Relaxed structures: Fm-3m LiF(100) on I4/m Ba2CaWO6(110)

9 cells of LiF(100) on 2 of Ba2CaWO6(110), with [01-1] along [1-10]; the film is strained by −0.4% and −0.4% in the plane and +0.5% along its normal. The learned potential PET-MAD placed the film on the substrate, for up to three pairs of terminations. DFT then relaxed up to 6 Å on each side of the interface, with the rest of the substrate held and the rest of the film rigid, and the same atoms of each slab alone.

The interface (20 Ba, 10 Ca, 81 F, 81 Li, 60 O and 10 W atoms), relaxed in r2SCAN+rVV10:
262
Lattice="5.9237 5.9258 0 -5.9279 5.9258 0 0 0 51.2" pbc="T T F"
Ca -2.957 2.967 6.771
Ca -2.96 8.893 6.771
O -1.317 4.611 6.903
O 4.609 4.611 6.903
O -1.312 1.333 6.956
O -4.595 4.609 6.96
O 1.331 4.609 6.96
O -4.597 7.253 6.991
O -1.314 7.259 6.956
O 1.328 7.253 6.991
W -0.004 5.922 7.16
W -0.006 11.848 7.16
Ba 0.005 2.96 8.934
Ba -2.964 5.931 8.936
Ba 2.961 5.931 8.936
Ba 0.003 8.886 8.934
O -0.039 5.888 8.964
O 5.886 5.888 8.964
O -2.924 2.999 9.123
O -2.926 8.925 9.123
O 1.604 1.609 11.024
O 1.602 7.535 11.024
O -1.607 1.605 11.086
W -2.963 2.965 11.058
W 2.963 2.965 11.058
O -4.319 4.323 11.082
O -1.606 4.321 11.139
O 1.607 4.323 11.082
O 4.32 4.321 11.139
O -1.609 7.531 11.086
Ca 0.001 0.001 11.164
Ca -0.001 5.927 11.164
O 2.924 2.925 13.005
O 2.921 8.851 13.005
Ba -0.001 2.963 13.18
Ba -2.965 5.926 13.18
Ba 2.961 5.926 13.18
Ba -0.003 8.889 13.18
O 0.038 0.038 13.354
O 0.036 5.964 13.354
O -1.36 4.568 15.22
O 4.566 4.568 15.22
W 0 0 15.274
O -1.359 1.358 15.274
O 1.358 1.358 15.328
Ca -2.964 2.963 15.274
Ca 2.962 2.963 15.274
O -4.569 4.567 15.274
O 1.357 4.567 15.274
W -0.002 5.926 15.274
O -1.361 7.284 15.274
O 1.356 7.284 15.328
O -0.04 5.888 17.195
O 5.886 5.888 17.195
Ba -0.001 2.963 17.369
Ba -2.965 5.926 17.369
Ba 2.961 5.926 17.369
Ba -0.003 8.889 17.369
O -2.926 3.001 17.543
O 3 3.001 17.543
O 1.604 1.605 19.41
O 1.602 7.53 19.41
Ca 0 0 19.464
O -1.605 1.605 19.464
W -2.964 2.963 19.464
W 2.962 2.963 19.464
O -4.323 4.321 19.464
O -1.606 4.321 19.518
O 1.603 4.321 19.464
O 4.32 4.321 19.518
Ca -0.002 5.926 19.464
O -1.607 7.53 19.464
O -3.006 8.832 21.379
O 2.906 8.841 21.382
Ba -0.005 2.943 21.516
Ba -2.968 5.928 21.529
Ba 2.958 5.926 21.529
Ba 0.005 8.902 21.529
O -5.819 5.934 21.716
O 0.063 6.116 21.749
O -1.362 4.598 23.466
O 1.356 4.584 23.545
O -1.354 10.468 23.529
O 4.568 7.262 23.552
W 0.001 11.83 23.648
Ca 2.943 2.959 23.691
W 0.002 5.938 23.67
O -4.551 7.245 23.694
Ca 2.967 8.878 23.719
O 1.341 10.454 23.705
O -1.364 7.292 23.767
O 1.345 7.298 23.841
Ba 0.003 2.955 25.47
O -0.043 5.725 25.59
Ba -2.906 5.776 25.615
Ba 2.969 5.901 25.601
O 5.81 5.892 25.55
Ba -0.209 8.954 25.65
O -2.56 3.196 25.932
O 3.045 3.27 25.925
Li 2.458 3.145 27.708
Li -2.179 3.116 27.77
F 0.149 3.135 28.12
Li 0.101 5.202 28.058
F 2.143 5.198 28.233
F -3.785 7.028 28.2
F -1.898 5.179 28.28
F 4.044 7.048 28.276
F 0.127 7.175 28.349
Li 0.134 1.127 28.362
F -1.726 9.075 28.517
F 2.006 9.079 28.533
F 0.14 11.001 28.481
Li -3.857 5.092 28.609
Li 4.13 5.108 28.567
Li -1.825 7.118 28.564
Li 2.074 7.135 28.57
Li 0.146 9.087 28.745
Li 0.139 3.177 30.185
F 0.141 1.192 30.341
F 0.134 5.126 30.345
F -1.829 3.149 30.441
F 2.101 3.149 30.438
Li -1.804 5.066 30.372
Li 2.072 5.069 30.368
F 4.073 5.146 30.44
F -1.849 7.084 30.431
F 2.104 7.083 30.436
Li -3.834 7.16 30.427
Li 4.099 7.158 30.398
F -3.81 5.15 30.459
Li 0.13 7.058 30.48
Li -1.898 9.078 30.475
F 0.133 9.066 30.548
Li 2.163 9.075 30.487
Li 0.128 11.078 30.492
Li 0.132 1.207 32.434
Li -1.812 3.154 32.421
F 0.135 3.151 32.44
Li 2.082 3.157 32.421
Li -3.803 5.135 32.443
F -1.834 5.127 32.428
Li 0.134 5.097 32.429
F 2.102 5.126 32.426
Li 4.068 5.134 32.438
F -3.824 7.104 32.427
Li -1.849 7.088 32.443
F 0.132 7.083 32.438
Li 2.115 7.087 32.44
F 4.09 7.102 32.423
F -1.852 9.076 32.442
F 2.117 9.075 32.446
F 0.13 11.071 32.436
Li 0.131 9.074 32.465
F 0.135 1.175 34.433
F -1.841 3.15 34.433
Li 0.134 3.151 34.433
F 2.11 3.151 34.433
F -3.817 5.126 34.433
Li -1.842 5.126 34.433
F 0.134 5.126 34.433
Li 2.109 5.126 34.433
F 4.084 5.126 34.433
Li -3.818 7.101 34.433
F -1.842 7.101 34.433
Li 0.133 7.101 34.433
F 2.108 7.101 34.433
Li 4.083 7.101 34.433
Li -1.843 9.076 34.433
F 0.132 9.076 34.433
Li 2.107 9.076 34.433
Li 0.132 11.052 34.433
Li 0.135 1.175 36.426
Li -1.841 3.15 36.426
F 0.134 3.151 36.426
Li 2.11 3.151 36.426
Li -3.817 5.126 36.426
F -1.842 5.126 36.426
Li 0.134 5.126 36.426
F 2.109 5.126 36.426
Li 4.084 5.126 36.426
F -3.818 7.101 36.426
Li -1.842 7.101 36.426
F 0.133 7.101 36.426
Li 2.108 7.101 36.426
F 4.083 7.101 36.426
F -1.843 9.076 36.426
Li 0.132 9.076 36.426
F 2.107 9.076 36.426
F 0.132 11.052 36.426
F 0.135 1.175 38.419
F -1.841 3.15 38.419
Li 0.134 3.151 38.419
F 2.11 3.151 38.419
F -3.817 5.126 38.419
Li -1.842 5.126 38.419
F 0.134 5.126 38.419
Li 2.109 5.126 38.419
F 4.084 5.126 38.419
Li -3.818 7.101 38.419
F -1.842 7.101 38.419
Li 0.133 7.101 38.419
F 2.108 7.101 38.419
Li 4.083 7.101 38.419
Li -1.843 9.076 38.419
F 0.132 9.076 38.419
Li 2.107 9.076 38.419
Li 0.132 11.052 38.419
Li 0.135 1.175 40.412
Li -1.841 3.15 40.412
F 0.134 3.151 40.412
Li 2.11 3.151 40.412
Li -3.817 5.126 40.412
F -1.842 5.126 40.412
Li 0.134 5.126 40.412
F 2.109 5.126 40.412
Li 4.084 5.126 40.412
F -3.818 7.101 40.412
Li -1.842 7.101 40.412
F 0.133 7.101 40.412
Li 2.108 7.101 40.412
F 4.083 7.101 40.412
F -1.843 9.076 40.412
Li 0.132 9.076 40.412
F 2.107 9.076 40.412
F 0.132 11.052 40.412
F 0.137 1.175 42.407
F -1.839 3.15 42.407
Li 0.139 3.151 42.417
F 2.111 3.15 42.407
F -3.815 5.126 42.407
Li -1.837 5.127 42.417
F 0.135 5.126 42.407
Li 2.114 5.127 42.417
F 4.086 5.126 42.407
Li -3.813 7.102 42.417
F -1.841 7.101 42.407
Li 0.138 7.102 42.417
F 2.11 7.101 42.407
Li 4.088 7.102 42.417
Li -1.838 9.077 42.417
F 0.134 9.076 42.407
Li 2.112 9.077 42.417
Li 0.136 11.052 42.417
Li 0.138 1.173 44.356
Li -1.838 3.149 44.356
Li 2.112 3.149 44.356
F 0.137 3.151 44.438
Li -3.814 5.124 44.356
F -1.839 5.126 44.438
Li 0.137 5.124 44.356
F 2.112 5.126 44.438
Li 4.087 5.124 44.356
F -3.815 7.101 44.438
Li -1.839 7.099 44.356
F 0.136 7.101 44.438
Li 2.111 7.099 44.356
F 4.086 7.102 44.438
F -1.84 9.077 44.438
Li 0.135 9.075 44.356
F 2.11 9.077 44.438
F 0.134 11.052 44.438

The strained slab of Fm-3m LiF(100) alone (81 F and 81 Li atoms), relaxed in r2SCAN+rVV10:
162
Lattice="5.9237 5.9258 0 -5.9279 5.9258 0 0 0 30.24" pbc="T T F"
F 0.138 3.145 7.122
F -1.838 5.12 7.122
F 2.113 5.12 7.122
F -3.814 7.096 7.122
F 0.137 7.095 7.122
F 4.087 7.096 7.122
F -1.838 9.071 7.123
F 2.11 9.071 7.122
F 0.135 11.047 7.123
Li 0.139 1.168 7.182
Li -1.836 3.143 7.18
Li 2.113 3.143 7.18
Li -3.815 5.119 7.182
Li 0.138 5.119 7.182
Li 4.089 5.121 7.181
Li -1.837 7.092 7.181
Li 2.11 7.094 7.181
Li 0.135 9.07 7.183
F 0.138 1.17 9.139
F -1.838 3.145 9.139
Li 0.137 3.144 9.128
F 2.113 3.145 9.139
F -3.814 5.121 9.139
Li -1.839 5.119 9.127
F 0.137 5.12 9.139
Li 2.112 5.119 9.127
F 4.088 5.121 9.139
Li -3.814 7.096 9.129
F -1.839 7.096 9.139
Li 0.136 7.095 9.129
F 2.111 7.096 9.139
Li 4.086 7.096 9.127
Li -1.84 9.07 9.126
F 0.135 9.071 9.139
Li 2.111 9.07 9.127
Li 0.134 11.046 9.128
Li 0.137 1.17 11.133
Li -1.839 3.145 11.134
F 0.137 3.146 11.133
Li 2.112 3.145 11.134
Li -3.815 5.12 11.133
F -1.839 5.121 11.133
Li 0.136 5.12 11.133
F 2.112 5.121 11.133
Li 4.086 5.12 11.133
F -3.815 7.096 11.133
Li -1.84 7.096 11.133
F 0.136 7.096 11.133
Li 2.11 7.096 11.133
F 4.086 7.096 11.133
F -1.84 9.072 11.133
Li 0.134 9.071 11.132
F 2.11 9.072 11.133
F 0.134 11.047 11.133
F 0.137 1.171 13.129
F -1.839 3.146 13.129
Li 0.136 3.146 13.129
F 2.111 3.146 13.129
F -3.815 5.122 13.129
Li -1.84 5.122 13.129
F 0.135 5.122 13.129
Li 2.111 5.122 13.129
F 4.086 5.122 13.129
Li -3.816 7.097 13.129
F -1.841 7.097 13.129
Li 0.135 7.097 13.129
F 2.11 7.097 13.129
Li 4.085 7.097 13.129
Li -1.841 9.072 13.129
F 0.134 9.072 13.129
Li 2.109 9.072 13.129
Li 0.133 11.047 13.129
Li 0.137 1.171 15.122
Li -1.839 3.146 15.122
F 0.136 3.146 15.122
Li 2.111 3.146 15.122
Li -3.815 5.122 15.122
F -1.84 5.122 15.122
Li 0.135 5.122 15.122
F 2.111 5.122 15.122
Li 4.086 5.122 15.122
F -3.816 7.097 15.122
Li -1.841 7.097 15.122
F 0.135 7.097 15.122
Li 2.11 7.097 15.122
F 4.085 7.097 15.122
F -1.841 9.072 15.122
Li 0.134 9.072 15.122
F 2.109 9.072 15.122
F 0.133 11.047 15.122
F 0.137 1.171 17.115
F -1.839 3.146 17.115
Li 0.136 3.146 17.115
F 2.111 3.146 17.115
F -3.815 5.122 17.115
Li -1.84 5.122 17.115
F 0.135 5.122 17.115
Li 2.111 5.122 17.115
F 4.086 5.122 17.115
Li -3.816 7.097 17.115
F -1.841 7.097 17.115
Li 0.135 7.097 17.115
F 2.11 7.097 17.115
Li 4.085 7.097 17.115
Li -1.841 9.072 17.115
F 0.134 9.072 17.115
Li 2.109 9.072 17.115
Li 0.133 11.047 17.115
Li 0.137 1.171 19.108
Li -1.839 3.146 19.108
F 0.136 3.146 19.108
Li 2.111 3.146 19.108
Li -3.815 5.122 19.108
F -1.84 5.122 19.108
Li 0.135 5.122 19.108
F 2.111 5.122 19.108
Li 4.086 5.122 19.108
F -3.816 7.097 19.108
Li -1.841 7.097 19.108
F 0.135 7.097 19.108
Li 2.11 7.097 19.108
F 4.085 7.097 19.108
F -1.841 9.072 19.108
Li 0.134 9.072 19.108
F 2.109 9.072 19.108
F 0.133 11.047 19.108
F 0.139 1.171 21.102
F -1.837 3.146 21.102
Li 0.141 3.147 21.113
F 2.113 3.146 21.102
F -3.813 5.122 21.102
Li -1.835 5.122 21.113
F 0.137 5.122 21.102
Li 2.115 5.122 21.113
F 4.088 5.122 21.102
Li -3.811 7.098 21.113
F -1.839 7.097 21.102
Li 0.139 7.098 21.113
F 2.112 7.097 21.102
Li 4.09 7.098 21.113
Li -1.837 9.073 21.113
F 0.136 9.072 21.102
Li 2.114 9.073 21.113
Li 0.138 11.048 21.113
Li 0.14 1.169 23.052
Li -1.836 3.145 23.052
F 0.139 3.147 23.134
Li 2.114 3.145 23.052
Li -3.812 5.12 23.052
F -1.837 5.122 23.134
Li 0.138 5.12 23.052
F 2.114 5.122 23.134
Li 4.089 5.12 23.052
F -3.813 7.097 23.134
Li -1.838 7.095 23.052
F 0.138 7.097 23.134
Li 2.113 7.095 23.052
F 4.088 7.097 23.134
F -1.838 9.073 23.134
Li 0.137 9.07 23.052
F 2.112 9.073 23.134
F 0.136 11.048 23.134

The interface (20 Ba, 10 Ca, 81 F, 81 Li, 60 O and 10 W atoms), relaxed in r2SCAN+rVV10:
262
Lattice="5.9237 5.9258 0 -5.9279 5.9258 0 0 0 51.2" pbc="T T F"
O -0.32 5.603 6.794
O -0.323 11.529 6.794
O -2.87 3.053 7.149
Ba -0.032 3.129 7.128
Ba -2.803 5.892 7.134
Ba 3.123 5.892 7.134
O -2.872 8.978 7.149
Ba -0.034 9.055 7.128
Ca 0.018 0.018 9.02
O 1.601 1.62 8.957
Ca 0.016 5.943 9.02
O 1.599 7.546 8.957
W 2.959 2.96 9.061
O -4.312 4.333 9.074
O 1.614 4.333 9.074
O -1.615 7.518 9.077
O 4.311 7.518 9.077
W 2.957 8.886 9.061
O -1.597 4.308 9.216
O -1.599 10.233 9.216
O 2.876 2.876 10.99
O 2.874 8.802 10.99
Ba 0.003 2.966 11.192
Ba -2.961 5.931 11.192
Ba 2.965 5.931 11.192
Ba 0.001 8.892 11.192
O 0.048 0.047 11.344
O 0.046 5.973 11.344
O -1.36 4.568 13.205
O 4.566 4.568 13.205
W 0 0 13.259
O -1.359 1.358 13.259
O 1.358 1.358 13.313
Ca -2.964 2.963 13.259
Ca 2.962 2.963 13.259
O -4.569 4.567 13.259
O 1.357 4.567 13.259
W -0.002 5.926 13.259
O -1.361 7.284 13.259
O 1.356 7.284 13.313
O -0.04 5.888 15.18
O 5.886 5.888 15.18
Ba -0.001 2.963 15.354
Ba -2.965 5.926 15.354
Ba 2.961 5.926 15.354
Ba -0.003 8.889 15.354
O -2.926 3.001 15.528
O 3 3.001 15.528
Ca 0 0 17.449
O -1.605 1.605 17.449
O 1.604 1.605 17.395
W -2.964 2.963 17.449
W 2.962 2.963 17.449
O -4.323 4.321 17.449
O 1.603 4.321 17.449
Ca -0.002 5.926 17.449
O -1.607 7.53 17.449
O 1.602 7.53 17.395
O -1.606 4.321 17.503
O 4.32 4.321 17.503
O 2.924 2.925 19.369
O 2.921 8.851 19.369
Ba -0.001 2.963 19.544
Ba -2.965 5.926 19.544
Ba 2.961 5.926 19.544
Ba -0.003 8.889 19.544
O 0.038 0.038 19.718
O 0.036 5.964 19.718
Ca -2.965 2.969 21.559
Ca 2.962 2.969 21.565
O -1.251 4.473 21.602
O 1.458 4.681 21.648
O -1.464 7.181 21.637
O 4.462 7.181 21.639
O -1.252 10.398 21.595
W 0.001 0.007 21.664
O 1.25 1.468 21.689
O -4.466 4.682 21.654
W 0 5.934 21.664
O 1.247 7.395 21.692
O -0.031 5.907 23.598
O 5.891 5.906 23.597
O -2.931 2.993 23.774
Ba 0.023 2.976 23.768
O 2.993 3.003 23.768
Ba 2.961 5.922 23.773
Ba -2.961 5.96 23.768
Ba -0.018 8.906 23.772
W -2.957 2.979 25.569
W 2.967 2.979 25.589
O 1.597 4.271 25.717
O -4.265 7.541 25.685
O -1.607 7.6 25.72
O -1.622 1.675 25.836
O 4.258 4.34 25.752
O 1.662 7.559 25.807
O 1.616 10.197 25.819
O -1.669 4.317 25.862
Ca 0.003 0.014 26.007
Ca 0 5.939 26.007
F 2.965 2.978 27.875
Li 0.91 3.01 28.112
Li 2.998 5.072 28.084
Li -2.951 6.847 28.118
Li -0.866 8.911 28.089
F 0.939 0.956 28.285
F 0.945 5.044 28.286
F 5.03 5.035 28.289
F -0.902 6.878 28.287
Li -1.046 1.116 28.521
F -0.987 3.003 28.521
Li -4.833 4.882 28.525
F -2.947 4.95 28.521
Li -1.058 4.889 28.528
Li 1.102 7.031 28.513
F 2.99 6.975 28.511
F 1.035 8.919 28.511
Li -2.935 3.002 28.66
Li 1.025 1.04 30.342
F 1.048 3 30.341
F 2.987 4.936 30.339
Li 1.028 4.957 30.339
Li 4.942 4.955 30.338
F -2.943 6.987 30.34
Li -0.982 6.968 30.34
F -1.003 8.923 30.34
F -0.953 1.014 30.434
Li 2.986 2.999 30.425
F -4.927 4.983 30.435
F -0.956 4.986 30.436
F 1.001 6.939 30.432
Li 2.985 6.906 30.449
Li 0.97 8.92 30.448
F -2.94 2.999 30.505
Li -0.925 2.999 30.455
Li -2.944 5.014 30.455
Li -0.952 1.012 32.407
F 1.021 1.034 32.4
Li -2.941 3 32.425
F -0.947 3 32.416
Li 1.019 2.999 32.407
F 2.987 3 32.403
Li -4.929 4.986 32.406
F -2.94 4.992 32.416
Li -0.953 4.986 32.408
F 1.021 4.966 32.401
Li 2.987 4.968 32.408
F 4.952 4.965 32.401
Li 0.999 6.939 32.407
F 2.986 6.934 32.415
Li -2.94 6.958 32.407
F -0.974 6.96 32.401
Li -0.973 8.925 32.407
F 0.993 8.925 32.415
F -0.963 1.026 34.406
Li 1.013 1.026 34.406
F -2.939 3.001 34.406
Li -0.963 3.001 34.406
F 1.012 3.001 34.406
Li 2.987 3.001 34.406
F -4.915 4.976 34.406
Li -2.939 4.976 34.406
F -0.964 4.976 34.406
Li 1.011 4.976 34.406
F 2.987 4.976 34.406
Li 4.962 4.976 34.406
F -2.94 6.951 34.406
Li -0.965 6.951 34.406
F 1.011 6.951 34.406
Li 2.986 6.951 34.406
F -0.965 8.927 34.406
Li 1.01 8.927 34.406
Li -0.963 1.026 36.399
F 1.013 1.026 36.399
Li -2.939 3.001 36.399
F -0.963 3.001 36.399
Li 1.012 3.001 36.399
F 2.987 3.001 36.399
Li -4.915 4.976 36.399
F -2.939 4.976 36.399
Li -0.964 4.976 36.399
F 1.011 4.976 36.399
Li 2.987 4.976 36.399
F 4.962 4.976 36.399
Li -2.94 6.951 36.399
F -0.965 6.951 36.399
Li 1.011 6.951 36.399
F 2.986 6.951 36.399
Li -0.965 8.927 36.399
F 1.01 8.927 36.399
F -0.963 1.026 38.392
Li 1.013 1.026 38.392
F -2.939 3.001 38.392
Li -0.963 3.001 38.392
F 1.012 3.001 38.392
Li 2.987 3.001 38.392
F -4.915 4.976 38.392
Li -2.939 4.976 38.392
F -0.964 4.976 38.392
Li 1.011 4.976 38.392
F 2.987 4.976 38.392
Li 4.962 4.976 38.392
F -2.94 6.951 38.392
Li -0.965 6.951 38.392
F 1.011 6.951 38.392
Li 2.986 6.951 38.392
F -0.965 8.927 38.392
Li 1.01 8.927 38.392
Li -0.963 1.026 40.385
F 1.013 1.026 40.385
Li -2.939 3.001 40.385
F -0.963 3.001 40.385
Li 1.012 3.001 40.385
F 2.987 3.001 40.385
Li -4.915 4.976 40.385
F -2.939 4.976 40.385
Li -0.964 4.976 40.385
F 1.011 4.976 40.385
Li 2.987 4.976 40.385
F 4.962 4.976 40.385
Li -2.94 6.951 40.385
F -0.965 6.951 40.385
Li 1.011 6.951 40.385
F 2.986 6.951 40.385
Li -0.965 8.927 40.385
F 1.01 8.927 40.385
F -0.961 1.025 42.379
Li 1.017 1.026 42.389
F -2.937 3.001 42.379
Li -0.959 3.001 42.389
F 1.014 3.001 42.379
Li 2.992 3.001 42.389
F -4.913 4.976 42.379
Li -2.935 4.977 42.389
F -0.962 4.976 42.379
Li 1.016 4.977 42.389
F 2.988 4.976 42.379
Li 4.966 4.977 42.389
F -2.938 6.951 42.379
Li -0.96 6.952 42.389
F 1.012 6.951 42.379
Li 2.991 6.952 42.389
F -0.964 8.927 42.379
Li 1.014 8.927 42.389
Li -0.96 1.024 44.328
Li -2.936 2.999 44.328
Li 1.015 2.999 44.328
Li -4.912 4.974 44.328
Li -0.961 4.974 44.328
Li 2.99 4.974 44.328
Li -2.937 6.949 44.328
Li 1.014 6.949 44.328
Li -0.962 8.925 44.328
F 1.016 1.026 44.41
F -0.96 3.001 44.41
F 2.99 3.001 44.41
F -2.936 4.976 44.41
F 1.014 4.976 44.41
F 4.965 4.976 44.41
F -0.962 6.952 44.41
F 2.989 6.952 44.41
F 1.013 8.927 44.41
